Relaxed structures from a DFT study of an O vacancy holding one H in amorphous In-Ga-Zn oxide (In:Ga:Zn = 3:1:1)

They can include metastable forms and reference structures, such as a clean host or a free molecule. Learned potentials proposed many of the starting structures, and made any amorphous part.

A periodic cell (Ga14HIn42O97Zn14, charge +1), relaxed in r2SCAN:
168
Lattice="12.9995 0 0 0 12.9995 0 0 0 12.9995" pbc="T T T"
Ga 8.061 11.046 0.012
O 2.419 2.457 0.127
O 5.009 5.553 0.097
O 5.424 8.395 0.057
O 12.497 2.377 0.158
In 0.802 4.056 0.36
In 1.694 11.32 0.38
In 8.948 4.685 0.566
O 9.031 12.414 0.609
O 9.74 2.692 0.697
O 8.686 9.468 0.747
O 8.129 6.771 0.819
In 12.733 8.827 0.806
Zn 3.788 1.214 0.88
O 3.584 10.405 1.048
In 5.548 3.87 1.123
O 11.378 10.73 1.098
Ga 5.244 11.256 1.111
O 2.419 4.841 1.348
Zn 6.967 8.565 1.287
O 0.22 6.821 1.375
O 10.925 7.875 1.57
O 1.014 0.027 1.712
Zn 4.9 6.756 1.67
O 4.862 12.899 1.745
O 3.076 7.736 1.804
In 11.404 2.422 1.926
O 7.417 4.115 1.947
O 0.881 10.179 1.993
Ga 1.826 6.39 2.122
O 6.542 10.43 2.106
O 12.487 4.307 2.196
Ga 9.122 0.014 2.316
O 4.471 2.509 2.325
Ga 11.591 6.173 2.292
O 9.917 5.28 2.366
O 10.922 0.468 2.483
In 10.032 9.679 2.457
In 12.372 11.873 2.593
O 7.77 1.169 2.821
O 4.745 5.179 2.925
O 6.333 7.485 2.867
In 8.259 6.513 2.965
In 2.754 9.632 2.97
In 3.047 3.921 3.224
In 5.612 0.976 3.385
In 8.474 3.142 3.38
O 9.14 11.474 3.494
In 1.836 0.463 3.666
O 1.601 5.579 3.791
O 9.108 8.296 3.754
O 1.532 2.595 3.91
O 10.71 2.998 3.896
O 11.634 10.256 3.973
In 7.189 10.949 4.021
O 11.777 6.667 4.053
O 2.407 11.441 4.067
In 12.9 3.886 4.287
O 7.61 5.105 4.514
Zn 5.879 8.376 4.494
O 1.539 8.695 4.452
O 4.283 9.532 4.48
O 0.069 12.629 4.515
O 3.713 0.856 4.578
O 5.872 12.34 4.644
H 6.079 2.46 4.739
In 5.515 5.289 4.848
In 0.56 6.919 5.053
In 10.624 8.052 5.218
Zn 10.499 11.371 5.161
O 8.543 2.351 5.275
In 0.621 10.444 5.298
O 3.734 4.149 5.392
In 4.012 11.67 5.441
O 6.893 9.625 5.516
Ga 10.37 2.193 5.578
O 5.128 7.093 5.847
O 10.339 0.268 6.009
O 12.235 2.347 6.047
In 3.298 8.449 6.033
In 3.244 2.186 6.13
O 0.009 4.948 6.117
Zn 8.715 4.901 6.144
Ga 6.881 2.236 6.192
O 9.611 6.597 6.338
O 9.856 9.809 6.285
O 12.404 8.195 6.436
In 12.739 0.332 6.539
O 2.017 6.918 6.557
O 2.379 10.286 6.598
O 1.859 0.676 6.686
O 12.284 11.267 6.741
Zn 8.133 9.039 6.758
O 10.169 3.659 6.983
O 7.313 0.653 7.093
O 5.12 2.134 7.176
O 7.318 3.835 7.16
Ga 12.031 3.863 7.232
In 2.804 5.115 7.192
Ga 9.046 0.144 7.339
O 4.477 11.85 7.486
O 2.309 3.192 7.911
O 4.71 5.331 7.991
O 7.598 7.735 8.044
In 0.212 7.25 8.119
In 5.651 7.166 8.112
In 10.931 10.429 8.1
O 3.948 8.441 8.212
In 5.556 0.405 8.352
Zn 5.61 3.735 8.353
In 9.646 6.935 8.352
O 9.236 11.682 8.433
In 3.145 10.509 8.526
O 12.709 0.648 8.701
In 1.919 1.126 8.725
O 9.539 1.333 8.715
In 8.711 3.236 8.748
O 1.692 5.924 8.908
O 12.402 3.634 8.995
O 9.857 8.902 9.035
O 11.562 6.425 9.081
O 1.136 8.751 9.282
O 9.01 5.207 9.351
O 1.946 12.043 9.391
Zn 2.683 7.569 9.547
Zn 11.413 1.765 9.562
O 6.735 2.82 9.628
O 3.962 1 9.745
In 1.365 4.121 9.891
Zn 0.11 12.126 9.93
O 6.65 12.519 9.883
O 6.68 9.557 10.049
O 11.849 10.728 9.998
Ga 8.514 9.395 10.137
In 8.749 12.807 10.219
O 5.918 6.443 10.377
O 4.108 10.669 10.492
O 1.512 2.062 10.591
In 11.319 4.909 10.567
O 10.335 3.016 10.68
O 3.468 4.353 10.652
Ga 5.882 11.072 10.678
Zn 0.01 9.206 10.75
Zn 3.297 12.397 10.776
In 7.885 5.817 10.962
O 8.32 7.873 11.217
O 10.648 0.3 11.264
In 3.574 2.411 11.297
O 3.372 7.255 11.275
O 8.97 10.866 11.285
Ga 6.858 2.539 11.441
Ga 4.419 5.742 11.381
Zn 6.202 8.169 11.357
O 0.215 4.823 11.523
O 8.168 1.303 11.601
O 10.014 5.752 12.021
O 11.527 8.937 12.027
O 0.157 12.144 12.018
Ga 9.892 1.829 12.082
O 7.483 4.161 12.099
In 11.095 11.301 12.052
O 1.375 9.393 12.364
O 5.326 2.372 12.482
O 6.274 11.245 12.515
O 2.856 12.897 12.532
In 0.92 1.04 12.562
In 9.785 7.784 12.774
In 3.333 8.644 12.788

A periodic cell (Ga14HIn42O97Zn14, charge +1), relaxed in HSE06:
168
Lattice="12.9995 0 0 0 12.9995 0 0 0 12.9995" pbc="T T T"
Ga 8.073 11.04 0.018
O 2.439 2.444 0.093
O 4.979 5.532 0.104
O 5.406 8.378 0.073
O 12.543 2.348 0.207
In 0.806 4.029 0.361
In 1.694 11.305 0.387
In 8.951 4.69 0.578
O 8.989 12.429 0.626
O 9.77 2.714 0.668
Zn 3.827 1.212 0.842
O 8.129 6.772 0.838
In 12.728 8.832 0.81
O 8.685 9.472 0.773
In 5.559 3.866 1.116
O 3.576 10.386 1.062
O 11.376 10.751 1.088
Ga 5.236 11.239 1.115
Zn 6.957 8.565 1.305
O 2.388 4.82 1.366
O 0.211 6.829 1.382
O 10.931 7.895 1.569
O 1.024 0.004 1.722
Zn 4.9 6.748 1.675
O 4.879 12.894 1.728
O 3.056 7.719 1.825
In 11.39 2.43 1.929
O 7.426 4.079 1.935
O 0.879 10.168 1.989
Ga 1.804 6.372 2.129
O 6.509 10.406 2.129
O 12.479 4.305 2.208
Ga 9.122 0.01 2.326
O 4.485 2.508 2.31
Ga 11.591 6.19 2.301
O 9.922 5.31 2.354
O 10.919 0.474 2.481
In 10.05 9.682 2.47
In 12.367 11.89 2.583
O 7.764 1.156 2.838
O 4.739 5.166 2.921
O 6.336 7.467 2.886
In 8.271 6.522 2.974
In 2.73 9.621 2.982
In 3.058 3.911 3.22
In 5.604 0.971 3.369
In 8.446 3.12 3.388
O 9.129 11.468 3.494
In 1.84 0.468 3.659
O 1.592 5.581 3.8
O 9.145 8.282 3.759
O 1.537 2.597 3.871
O 10.656 2.991 3.869
O 11.64 10.311 3.943
In 7.188 10.96 4.007
O 11.789 6.695 4.053
O 2.416 11.445 4.062
In 12.935 3.9 4.267
O 7.596 5.106 4.5
Zn 5.859 8.381 4.502
O 1.507 8.726 4.486
O 4.25 9.516 4.492
O 0.093 12.637 4.52
O 3.704 0.863 4.572
O 5.858 12.334 4.612
H 6.068 2.448 4.735
In 5.511 5.305 4.825
In 0.557 6.926 5.069
Zn 10.505 11.361 5.169
O 8.531 2.352 5.28
In 10.611 8.006 5.251
In 0.65 10.507 5.285
O 3.752 4.142 5.388
In 4.023 11.667 5.415
O 6.909 9.632 5.486
Ga 10.363 2.191 5.555
O 5.12 7.084 5.846
O 10.332 0.274 6.011
O 12.226 2.338 6.014
In 3.272 8.456 6.048
In 3.269 2.184 6.135
Zn 8.705 4.884 6.131
O 12.98 4.936 6.086
Ga 6.879 2.223 6.194
O 9.875 9.792 6.291
O 9.582 6.584 6.368
In 12.745 0.342 6.535
O 2.037 6.895 6.537
O 12.37 8.109 6.474
O 2.398 10.309 6.602
O 1.855 0.71 6.69
O 12.287 11.269 6.733
Zn 8.125 9.06 6.759
O 10.167 3.643 6.973
O 7.318 0.65 7.1
O 5.128 2.126 7.182
O 7.317 3.821 7.155
Ga 12.024 3.846 7.204
In 2.828 5.116 7.195
Ga 9.056 0.164 7.348
O 4.508 11.879 7.445
O 2.337 3.2 7.9
O 4.713 5.348 8.011
O 7.572 7.75 8.037
In 0.169 7.199 8.149
In 5.639 7.177 8.095
In 10.931 10.431 8.101
O 3.943 8.457 8.208
Zn 5.62 3.743 8.34
In 5.569 0.408 8.357
In 9.615 6.934 8.37
O 9.266 11.706 8.438
In 3.213 10.56 8.494
O 12.716 0.649 8.688
In 1.922 1.135 8.719
O 9.534 1.353 8.724
In 8.702 3.246 8.736
O 1.68 5.909 8.89
O 12.411 3.642 8.966
O 9.836 8.907 9.022
O 11.516 6.411 9.121
O 8.96 5.209 9.346
O 1.072 8.685 9.297
O 1.963 12.05 9.364
Zn 11.425 1.79 9.534
Zn 2.659 7.581 9.547
O 6.746 2.851 9.635
O 3.971 1.014 9.741
In 1.359 4.119 9.88
Zn 0.127 12.117 9.911
O 6.675 12.526 9.877
O 11.854 10.726 9.991
O 6.701 9.564 10.083
Ga 8.529 9.389 10.168
In 8.767 12.81 10.224
O 5.921 6.444 10.4
O 4.146 10.722 10.438
O 1.522 2.065 10.574
In 11.322 4.909 10.594
O 10.369 3.022 10.681
O 3.452 4.371 10.657
Ga 5.912 11.086 10.686
Zn 12.987 9.184 10.762
Zn 3.291 12.415 10.769
In 7.881 5.818 10.973
O 8.331 7.865 11.235
O 10.641 0.289 11.278
In 3.58 2.434 11.272
O 3.381 7.276 11.273
O 8.984 10.869 11.296
Ga 6.87 2.556 11.44
Ga 4.413 5.753 11.385
Zn 6.191 8.169 11.367
O 0.215 4.787 11.526
O 8.179 1.322 11.58
O 10.007 5.753 12.03
O 11.515 8.942 12.045
In 11.117 11.3 12.043
O 0.174 12.144 12.011
Ga 9.898 1.836 12.067
O 7.489 4.173 12.112
O 1.378 9.382 12.383
O 5.327 2.385 12.461
O 6.281 11.226 12.526
O 2.852 12.869 12.537
In 0.946 1.025 12.566
In 9.776 7.78 12.799
In 3.314 8.612 12.826

A periodic cell (Ga14HIn42O97Zn14, charge -1), relaxed in r2SCAN:
168
Lattice="12.9995 0 0 0 12.9995 0 0 0 12.9995" pbc="T T T"
O 12.577 2.363 0.211
O 2.527 2.458 0.164
O 5.064 5.527 0.166
In 1.687 11.308 0.406
In 0.876 4.045 0.454
O 9.05 12.39 0.59
In 9.121 4.53 0.711
O 8.091 6.603 0.654
O 8.643 9.429 0.719
O 9.86 2.564 0.762
In 12.737 8.861 0.823
Zn 3.875 1.257 0.901
In 5.844 3.782 0.906
O 3.587 10.415 1.058
O 11.381 10.749 1.108
Ga 5.239 11.276 1.119
Zn 6.896 8.611 1.249
O 2.502 4.929 1.351
O 0.268 6.913 1.384
O 10.932 7.896 1.557
O 0.957 12.967 1.695
Zn 4.876 6.661 1.77
O 3.125 7.776 1.827
O 4.804 12.887 1.814
In 11.561 2.434 2.012
O 0.888 10.174 2.033
O 7.499 4.129 2.068
Ga 1.855 6.446 2.13
O 6.495 10.426 2.133
O 12.528 4.433 2.155
Ga 9.101 0.008 2.293
O 4.773 2.571 2.283
Ga 11.663 6.199 2.315
O 9.988 5.357 2.421
In 10.011 9.677 2.413
O 10.859 0.48 2.588
In 12.332 11.902 2.638
O 6.356 7.509 2.79
O 7.724 1.053 2.895
In 8.253 6.479 2.91
In 2.754 9.645 2.995
O 1.661 2.541 3.143
In 3.258 3.865 3.101
O 4.654 5.354 3.197
O 9.092 11.427 3.428
In 5.606 0.903 3.464
In 1.851 0.495 3.594
O 9.077 8.308 3.68
In 7.732 3.041 3.787
O 1.574 5.752 3.804
O 12.048 2.452 4.015
O 11.624 10.302 3.982
O 11.781 6.825 4.054
In 7.191 10.868 4.057
O 2.442 11.491 4.053
In 0.476 3.942 4.288
Zn 5.854 8.351 4.445
O 1.519 8.778 4.53
O 4.272 9.52 4.489
O 3.721 0.902 4.605
O 7.595 5.297 4.566
O 0.121 12.668 4.583
O 5.858 12.251 4.695
O 9.423 3.169 4.951
In 5.563 5.379 5.067
In 0.513 7.002 5.125
Zn 10.372 11.363 5.093
Ga 10.738 1.975 5.182
In 10.609 8.147 5.186
O 2.578 3.87 5.341
In 0.657 10.558 5.308
O 6.943 9.5 5.513
In 4.004 11.651 5.485
H 5.036 3.832 5.576
O 10.215 0.231 5.776
O 5.108 7.212 5.926
Zn 8.936 4.911 5.969
Ga 6.729 2.27 6.121
In 3.28 8.453 6.074
In 3.21 2.13 6.238
O 0.023 4.912 6.191
O 9.812 9.856 6.233
O 9.373 6.902 6.335
O 12.32 8.176 6.545
O 1.982 6.949 6.611
O 2.453 10.345 6.619
In 12.76 0.317 6.671
O 11.836 2.217 6.668
Zn 8.17 8.66 6.655
O 1.853 0.635 6.767
O 12.353 11.269 6.818
O 7.37 0.744 7.035
O 7.366 3.773 7.114
O 5.098 2.108 7.175
In 2.564 5.027 7.17
Ga 9.121 0.288 7.282
Ga 11.913 3.973 7.33
O 10.14 4.457 7.491
O 4.536 11.882 7.523
O 4.575 5.289 7.909
In 10.913 10.358 8.042
O 2.373 3.12 8.14
In 5.574 7.103 8.164
In 0.115 7.218 8.21
O 7.514 7.621 8.163
Zn 5.621 3.779 8.308
O 3.913 8.439 8.295
In 5.64 0.431 8.374
In 9.56 6.702 8.413
O 9.378 11.818 8.36
In 3.23 10.52 8.559
O 9.587 1.472 8.666
O 12.766 0.608 8.825
In 1.939 1.077 8.826
In 8.704 3.372 8.755
O 1.63 5.893 8.937
O 9.797 8.827 8.91
O 12.451 3.69 9.077
O 11.492 6.473 9.276
O 1.102 8.706 9.317
O 1.98 11.982 9.449
Zn 11.476 1.867 9.483
O 6.695 2.783 9.592
Zn 2.637 7.523 9.573
O 8.772 5.23 9.684
O 4.009 0.945 9.778
O 6.745 12.546 9.881
In 1.4 4.089 9.971
O 6.717 9.601 10.019
O 11.829 10.676 9.97
Zn 0.12 12.055 9.968
Ga 8.542 9.337 10.088
In 8.871 12.813 10.162
O 5.865 6.41 10.477
O 4.187 10.673 10.519
O 1.546 2.014 10.687
O 3.487 4.343 10.735
In 11.383 4.891 10.694
Ga 5.953 11.115 10.686
O 10.439 2.992 10.76
Zn 12.987 9.178 10.762
Zn 3.323 12.363 10.836
O 8.351 7.891 11.239
O 8.99 10.845 11.236
O 10.703 0.241 11.277
In 3.617 2.382 11.297
O 3.277 7.217 11.339
Zn 6.174 8.216 11.254
Ga 6.917 2.438 11.371
In 7.778 5.849 11.37
Ga 4.374 5.754 11.479
O 8.271 1.277 11.566
O 0.301 4.815 11.612
O 11.522 8.953 12.043
In 11.118 11.265 12.04
O 0.183 12.121 12.026
Ga 10.002 1.776 12.107
O 10.138 5.677 12.194
O 7.466 3.993 12.287
O 5.392 2.225 12.426
O 1.381 9.401 12.378
O 6.297 11.302 12.531
In 0.978 1.027 12.604
O 2.885 12.878 12.58
In 9.812 7.735 12.779
In 3.34 8.653 12.811
O 5.43 8.446 12.961
Ga 8.096 11.028 12.954

A periodic cell (Ga14HIn42O97Zn14, charge -1), relaxed in HSE06:
168
Lattice="12.9995 0 0 0 12.9995 0 0 0 12.9995" pbc="T T T"
O 5.413 8.439 0
O 2.536 2.44 0.143
O 12.613 2.336 0.24
O 5.026 5.515 0.182
In 0.867 4.031 0.436
In 1.681 11.293 0.415
O 9.007 12.411 0.605
O 9.881 2.607 0.733
In 9.09 4.553 0.721
O 8.107 6.639 0.737
O 8.651 9.442 0.746
In 12.733 8.86 0.827
Zn 3.896 1.24 0.868
In 5.821 3.783 0.902
O 3.575 10.397 1.075
O 11.378 10.768 1.105
Ga 5.233 11.248 1.119
Zn 6.904 8.593 1.274
O 2.47 4.898 1.362
O 0.263 6.916 1.379
O 10.941 7.904 1.561
O 0.963 12.946 1.71
Zn 4.883 6.663 1.783
O 3.104 7.757 1.847
O 4.823 12.874 1.789
In 11.546 2.45 1.999
O 7.488 4.058 2.038
O 0.884 10.158 2.027
O 12.528 4.434 2.132
Ga 1.836 6.422 2.128
O 6.476 10.407 2.148
Ga 9.095 0.003 2.305
O 4.756 2.558 2.27
Ga 11.67 6.198 2.32
O 9.994 5.362 2.413
In 10.035 9.684 2.425
O 10.849 0.494 2.582
In 12.319 11.926 2.631
O 6.356 7.496 2.832
O 7.71 1.027 2.92
In 8.29 6.517 2.933
In 2.724 9.63 3.009
In 3.249 3.847 3.098
O 1.661 2.531 3.187
O 4.653 5.318 3.18
In 5.585 0.896 3.442
O 9.091 11.419 3.43
In 1.843 0.487 3.6
O 9.127 8.313 3.698
In 7.72 3.02 3.77
O 1.555 5.737 3.8
O 12.012 2.482 3.994
O 11.8 6.837 4.049
O 11.637 10.347 3.962
In 7.188 10.897 4.039
O 2.428 11.484 4.057
In 0.467 3.935 4.274
O 7.613 5.29 4.526
Zn 5.838 8.382 4.462
O 4.238 9.518 4.5
O 3.708 0.891 4.6
O 1.492 8.789 4.559
O 0.126 12.684 4.595
O 5.838 12.251 4.668
O 9.393 3.116 4.944
In 5.592 5.411 5.008
In 0.523 6.981 5.138
Zn 10.377 11.348 5.102
Ga 10.732 1.948 5.165
In 10.618 8.104 5.215
In 0.666 10.586 5.301
O 2.619 3.875 5.351
O 6.967 9.528 5.485
In 4.002 11.648 5.464
H 5.052 3.947 5.703
O 10.188 0.219 5.773
Zn 8.936 4.879 5.949
O 5.104 7.213 5.926
Ga 6.717 2.27 6.11
O 0.002 4.88 6.148
In 3.263 8.46 6.086
In 3.209 2.128 6.229
O 9.356 6.885 6.337
O 9.853 9.83 6.25
O 11.838 2.183 6.645
O 2.018 6.918 6.584
O 12.311 8.083 6.564
O 2.466 10.361 6.621
In 12.78 0.307 6.685
Zn 8.172 8.69 6.655
O 1.855 0.658 6.783
O 12.355 11.263 6.819
O 7.365 0.756 7.036
O 7.374 3.764 7.093
O 5.093 2.112 7.167
In 2.627 5.027 7.176
Ga 9.113 0.294 7.284
Ga 11.917 3.943 7.299
O 10.15 4.422 7.455
O 4.556 11.911 7.486
O 4.579 5.326 7.993
O 2.384 3.13 8.144
In 5.57 7.134 8.14
In 10.905 10.376 8.063
In 0.092 7.17 8.234
O 7.502 7.642 8.154
Zn 5.644 3.8 8.276
O 3.91 8.465 8.288
In 5.643 0.442 8.37
In 9.557 6.72 8.396
O 9.383 11.833 8.368
In 3.283 10.567 8.532
O 9.584 1.475 8.665
In 8.707 3.367 8.709
O 12.779 0.607 8.827
In 1.947 1.093 8.83
O 1.629 5.882 8.916
O 9.791 8.836 8.924
O 12.453 3.693 9.051
O 11.46 6.453 9.285
O 1.048 8.646 9.334
O 1.998 11.993 9.429
Zn 11.485 1.879 9.462
O 6.718 2.822 9.586
O 8.775 5.224 9.618
Zn 2.626 7.534 9.571
O 4.017 0.968 9.779
O 6.758 12.547 9.863
In 1.389 4.091 9.954
O 11.836 10.681 9.976
Zn 0.141 12.051 9.968
Ga 8.55 9.326 10.124
O 6.731 9.591 10.061
In 8.873 12.819 10.17
O 5.889 6.408 10.51
O 4.22 10.724 10.47
O 1.552 2.019 10.682
In 11.368 4.885 10.695
Ga 5.981 11.122 10.687
O 10.471 2.988 10.761
O 3.454 4.367 10.762
Zn 12.967 9.161 10.778
Zn 3.328 12.382 10.829
O 8.996 10.846 11.249
O 10.679 0.229 11.299
In 3.615 2.412 11.283
In 7.816 5.836 11.301
O 3.314 7.249 11.328
O 8.353 7.878 11.271
Zn 6.169 8.206 11.295
Ga 6.927 2.478 11.36
O 8.27 1.306 11.545
Ga 4.382 5.764 11.482
O 0.279 4.792 11.599
In 11.129 11.264 12.039
O 0.189 12.121 12.03
Ga 9.995 1.785 12.098
O 11.508 8.956 12.064
O 10.072 5.68 12.164
O 7.461 4.036 12.274
O 5.394 2.259 12.4
O 1.383 9.391 12.395
O 6.302 11.281 12.536
In 0.998 1.015 12.601
O 2.873 12.849 12.583
In 9.796 7.732 12.815
In 3.324 8.626 12.849
Ga 8.102 11.026 12.966

A periodic cell (Ga14HIn42O97Zn14, charge +1), relaxed in r2SCAN:
168
Lattice="12.9995 0 0 0 12.9995 0 0 0 12.9995" pbc="T T T"
O 5.445 8.454 0.016
O 12.536 2.394 0.072
O 2.441 2.468 0.143
O 5.038 5.585 0.112
Ga 7.989 11.027 0.104
In 0.849 4.093 0.327
In 1.698 11.327 0.386
In 8.945 4.73 0.532
O 9.142 12.321 0.575
O 8.714 9.435 0.744
O 9.769 2.681 0.832
O 8.146 6.754 0.836
In 12.747 8.813 0.801
Zn 3.8 1.261 0.948
O 3.62 10.461 1.076
O 11.399 10.653 1.145
Ga 5.239 11.398 1.111
In 5.543 3.905 1.169
Zn 6.983 8.569 1.235
O 2.459 4.867 1.349
O 0.244 6.834 1.372
O 10.93 7.798 1.559
O 1.001 0.057 1.733
Zn 4.897 6.781 1.702
O 3.091 7.772 1.8
O 4.88 0 1.864
In 11.605 2.316 1.886
O 7.427 4.135 1.962
O 0.908 10.178 1.996
O 6.685 10.607 1.953
O 12.535 4.316 2.107
Ga 1.848 6.419 2.107
Ga 11.588 6.121 2.269
Ga 9.229 12.898 2.297
O 11.009 0.395 2.426
O 4.453 2.572 2.385
O 9.896 5.185 2.399
In 10.052 9.592 2.481
In 12.413 11.793 2.632
O 7.916 1.057 2.834
O 6.325 7.599 2.81
In 8.769 2.983 2.987
O 4.751 5.244 2.987
In 8.19 6.464 2.977
In 2.778 9.648 2.983
In 3.056 3.98 3.248
O 9.195 11.398 3.507
In 5.608 1.116 3.589
In 1.824 0.429 3.661
O 1.603 5.598 3.776
O 9.157 8.203 3.759
O 11.026 2.894 3.856
O 11.674 10.186 4.004
In 7.181 10.997 3.959
O 1.547 2.632 4.06
O 11.811 6.51 4.061
O 2.388 11.431 4.085
In 12.887 4.006 4.255
Zn 5.869 8.38 4.493
O 1.559 8.697 4.464
O 4.286 9.565 4.494
O 7.483 5.368 4.627
O 5.825 12.311 4.635
O 0.059 12.605 4.551
O 3.635 0.876 4.669
O 8.741 2.708 5.032
In 5.454 5.295 4.968
In 0.581 6.931 5.059
In 10.631 7.955 5.233
Zn 10.506 11.287 5.197
In 0.604 10.428 5.326
O 3.66 4.159 5.425
O 6.945 9.637 5.432
Ga 10.478 2.205 5.545
In 3.985 11.69 5.466
Ga 7.087 2.237 5.736
O 5.069 7.17 5.868
O 10.275 0.312 5.991
In 2.751 2.273 6.009
Zn 8.735 4.823 6.013
In 3.283 8.474 6.049
O 12.288 2.303 6.155
O 0.035 4.934 6.161
O 9.861 9.735 6.311
H 5.144 2.085 6.371
O 9.702 6.472 6.35
O 12.414 8.177 6.418
In 12.676 0.285 6.612
O 2.007 6.932 6.585
O 2.36 10.305 6.629
Zn 8.11 9.02 6.723
O 12.196 11.24 6.742
O 1.774 0.588 6.757
O 7.33 0.809 7.008
O 10.191 3.601 6.996
O 7.276 3.702 7.022
In 2.787 5.13 7.237
O 4.707 2.102 7.251
Ga 12.058 3.832 7.272
Ga 9.024 0.175 7.363
O 4.499 11.849 7.506
O 2.128 3.217 7.901
O 4.762 5.304 7.876
O 7.586 7.7 7.99
In 0.191 7.228 8.123
In 5.622 7.184 8.105
In 10.879 10.409 8.144
In 5.584 0.428 8.323
Zn 5.649 3.704 8.251
In 9.622 6.898 8.335
O 3.921 8.452 8.254
O 9.203 11.695 8.429
In 8.655 3.205 8.63
In 3.154 10.527 8.55
O 12.683 0.632 8.78
In 1.92 1.1 8.764
O 9.514 1.327 8.777
O 1.697 5.937 8.941
O 12.372 3.631 9.051
O 11.539 6.414 9.092
O 9.832 8.862 9.063
O 8.959 5.152 9.307
O 1.08 8.744 9.293
O 1.936 12.029 9.453
Zn 11.391 1.76 9.643
O 6.693 2.767 9.583
Zn 2.642 7.601 9.593
O 3.98 0.996 9.76
O 6.668 12.531 9.84
In 1.346 4.119 9.896
O 6.671 9.567 10.018
O 11.792 10.74 10.04
Zn 0.087 12.11 9.991
Ga 8.502 9.393 10.164
O 5.883 6.438 10.348
In 8.748 12.8 10.266
O 4.121 10.672 10.51
O 1.541 2.069 10.609
In 11.318 4.893 10.578
O 3.465 4.364 10.655
Ga 5.898 11.092 10.662
O 10.365 3.005 10.799
Zn 12.959 9.213 10.752
Zn 3.325 12.402 10.804
In 7.861 5.812 10.91
O 8.28 7.856 11.223
O 10.625 0.301 11.319
In 3.602 2.422 11.307
O 3.367 7.272 11.305
Zn 6.167 8.173 11.308
O 8.92 10.853 11.313
Ga 6.852 2.547 11.419
Ga 4.403 5.753 11.405
O 0.23 4.869 11.521
O 8.143 1.302 11.665
O 10.007 5.764 11.993
O 11.517 8.928 12.043
O 7.512 4.159 12.062
In 11.026 11.317 12.138
O 0.135 12.146 12.069
Ga 9.864 1.825 12.156
O 1.39 9.412 12.368
In 0.96 1.039 12.539
O 5.34 2.415 12.5
O 6.25 11.36 12.489
O 2.881 12.902 12.565
In 9.785 7.781 12.755
In 3.363 8.701 12.789
